Relaxed surfaces of CeMnGe (P4/nmm)

Miller indices refer to the conventional cell with roughly a = 4.2 Å, c = 7.4 Å. A slab's termination, or an adsorbate's site, needn't be the most stable one. Unless it was free, the lattice is the bulk crystal's, which may come from another functional.

A (001) slab (4 Ce, 4 Ge and 4 Mn atoms, net moment 0.4 μB), relaxed in r2SCAN:
12
Lattice="4.1755 0 0 0 4.2343 0 0 0 28.0666" pbc="T T F"
Ce 3.132 3.176 7.903
Ge 1.044 1.059 8.77
Mn 1.044 3.176 10.3
Mn 3.132 1.059 10.357
Ge 3.132 3.176 11.891
Ce 1.044 1.059 12.815
Ce 3.132 3.176 15.251
Ge 1.044 1.059 16.175
Mn 1.044 3.176 17.71
Mn 3.132 1.059 17.766
Ge 3.132 3.176 19.297
Ce 1.044 1.059 20.164

A (001) slab with H added as an adsorbate (16 Ce, 16 Ge, 1 H and 16 Mn atoms, net moment 1.7 μB), relaxed in r2SCAN with the first 24 atoms held:
49
Lattice="0 8.4687 0 -8.351 -4.2343 0 0 0 28.0666" pbc="T T F"
Ce -5.219 -1.059 6.653
Ce -5.219 3.176 6.653
Ce -1.044 3.176 6.653
Ce -1.044 7.41 6.653
Ge -7.307 -3.176 7.52
Ge -7.307 1.059 7.52
Ge -3.132 1.059 7.52
Ge -3.132 5.293 7.52
Mn -7.307 -1.059 9.05
Mn -3.132 -1.059 9.05
Mn -5.219 1.059 9.107
Mn -1.044 1.059 9.107
Mn -7.307 3.176 9.05
Mn -3.132 3.176 9.05
Mn -5.219 5.293 9.107
Mn -1.044 5.293 9.107
Ge -5.219 -1.059 10.641
Ge -5.219 3.176 10.641
Ge -1.044 3.176 10.641
Ge -1.044 7.41 10.641
Ce -7.307 -3.176 11.565
Ce -7.307 1.059 11.565
Ce -3.132 1.059 11.565
Ce -3.132 5.293 11.565
Ce -5.221 -1.05 13.997
Ce -5.21 3.168 14.004
Ce -1.042 3.175 13.985
Ce -1.051 7.412 13.991
Ge -7.309 -3.172 14.915
Ge -7.324 1.056 14.939
Ge -3.114 1.061 14.944
Ge -3.128 5.293 14.918
Mn -7.338 -1.076 16.472
Mn -3.106 -1.075 16.47
Mn -5.22 1.057 16.471
Mn -7.338 3.193 16.459
Mn -3.095 3.194 16.474
Mn -5.22 5.295 16.508
Mn -1.022 1.062 16.553
Mn -1.064 5.291 16.552
Ge -5.221 -1.024 17.985
Ge -5.22 3.142 17.98
Ge -1.042 3.176 18.115
Ge -1.042 7.41 18.104
Ce -7.289 1.064 18.894
Ce -3.149 1.057 18.893
Ce -7.134 -3.18 19.074
Ce -3.305 5.295 19.074
H -5.219 5.292 20.38

A (001) slab with N added as an adsorbate (16 Ce, 16 Ge, 16 Mn and 1 N atoms, net moment 12.6 μB), relaxed in r2SCAN with the first 24 atoms held:
49
Lattice="0 8.4687 0 -8.351 -4.2343 0 0 0 28.0666" pbc="T T F"
Ce -5.219 -1.059 6.653
Ce -5.219 3.176 6.653
Ce -1.044 3.176 6.653
Ce -1.044 7.41 6.653
Ge -7.307 -3.176 7.52
Ge -7.307 1.059 7.52
Ge -3.132 1.059 7.52
Ge -3.132 5.293 7.52
Mn -7.307 -1.059 9.05
Mn -3.132 -1.059 9.05
Mn -5.219 1.059 9.107
Mn -1.044 1.059 9.107
Mn -7.307 3.176 9.05
Mn -3.132 3.176 9.05
Mn -5.219 5.293 9.107
Mn -1.044 5.293 9.107
Ge -5.219 -1.059 10.641
Ge -5.219 3.176 10.641
Ge -1.044 3.176 10.641
Ge -1.044 7.41 10.641
Ce -7.307 -3.176 11.565
Ce -7.307 1.059 11.565
Ce -3.132 1.059 11.565
Ce -3.132 5.293 11.565
Ce -5.211 -1.059 14.018
Ce -5.219 3.176 13.96
Ce -1.064 3.176 13.985
Ce -1.026 7.41 13.982
Ge -7.324 -3.199 14.938
Ge -7.324 1.082 14.938
Ge -3.111 1.075 14.948
Ge -3.111 5.276 14.948
Mn -7.47 -1.059 16.406
Mn -2.955 -1.059 16.439
Mn -5.221 1.214 16.456
Mn -5.221 5.137 16.456
Mn -1.037 1.057 16.609
Mn -7.3 3.176 16.566
Mn -3.133 3.176 16.576
Mn -1.037 5.294 16.609
Ge -5.227 -1.059 17.536
Ge -5.225 3.176 18.16
Ge -1.083 3.176 18.173
Ge -0.973 7.41 18.186
Ce -7.05 -2.902 19.028
Ce -7.05 0.784 19.028
Ce -3.377 0.776 19.022
Ce -3.377 5.576 19.022
N -5.242 -1.059 19.503

A (001) slab (16 Ce, 16 Ge and 16 Mn atoms, net moment 2.4 μB), relaxed in r2SCAN with the first 24 atoms held:
48
Lattice="0 8.4687 0 -8.351 -4.2343 0 0 0 28.0666" pbc="T T F"
Ce -5.219 -1.059 6.653
Ce -5.219 3.176 6.653
Ce -1.044 3.176 6.653
Ce -1.044 7.41 6.653
Ge -7.307 -3.176 7.52
Ge -7.307 1.059 7.52
Ge -3.132 1.059 7.52
Ge -3.132 5.293 7.52
Mn -7.307 -1.059 9.05
Mn -3.132 -1.059 9.05
Mn -5.219 1.059 9.107
Mn -1.044 1.059 9.107
Mn -7.307 3.176 9.05
Mn -3.132 3.176 9.05
Mn -5.219 5.293 9.107
Mn -1.044 5.293 9.107
Ge -5.219 -1.059 10.641
Ge -5.219 3.176 10.641
Ge -1.044 3.176 10.641
Ge -1.044 7.41 10.641
Ce -7.307 -3.176 11.565
Ce -7.307 1.059 11.565
Ce -3.132 1.059 11.565
Ce -3.132 5.293 11.565
Ce -5.219 -1.059 14.005
Ce -5.221 3.176 13.995
Ce -1.049 3.176 14.005
Ce -1.038 7.41 14.004
Ge -7.303 -3.178 14.923
Ge -7.303 1.06 14.923
Ge -3.135 1.062 14.941
Ge -3.135 5.29 14.941
Mn -7.307 -1.059 16.468
Mn -3.13 -1.059 16.483
Mn -5.234 1.06 16.517
Mn -1.029 1.059 16.518
Mn -7.301 3.176 16.471
Mn -3.136 3.176 16.489
Mn -5.234 5.291 16.517
Mn -1.029 5.293 16.518
Ge -5.234 -1.059 18.048
Ge -5.234 3.176 18.054
Ge -1.029 3.176 18.054
Ge -1.028 7.41 18.053
Ce -7.305 -3.174 18.935
Ce -7.305 1.057 18.935
Ce -3.131 1.056 18.903
Ce -3.131 5.295 18.903
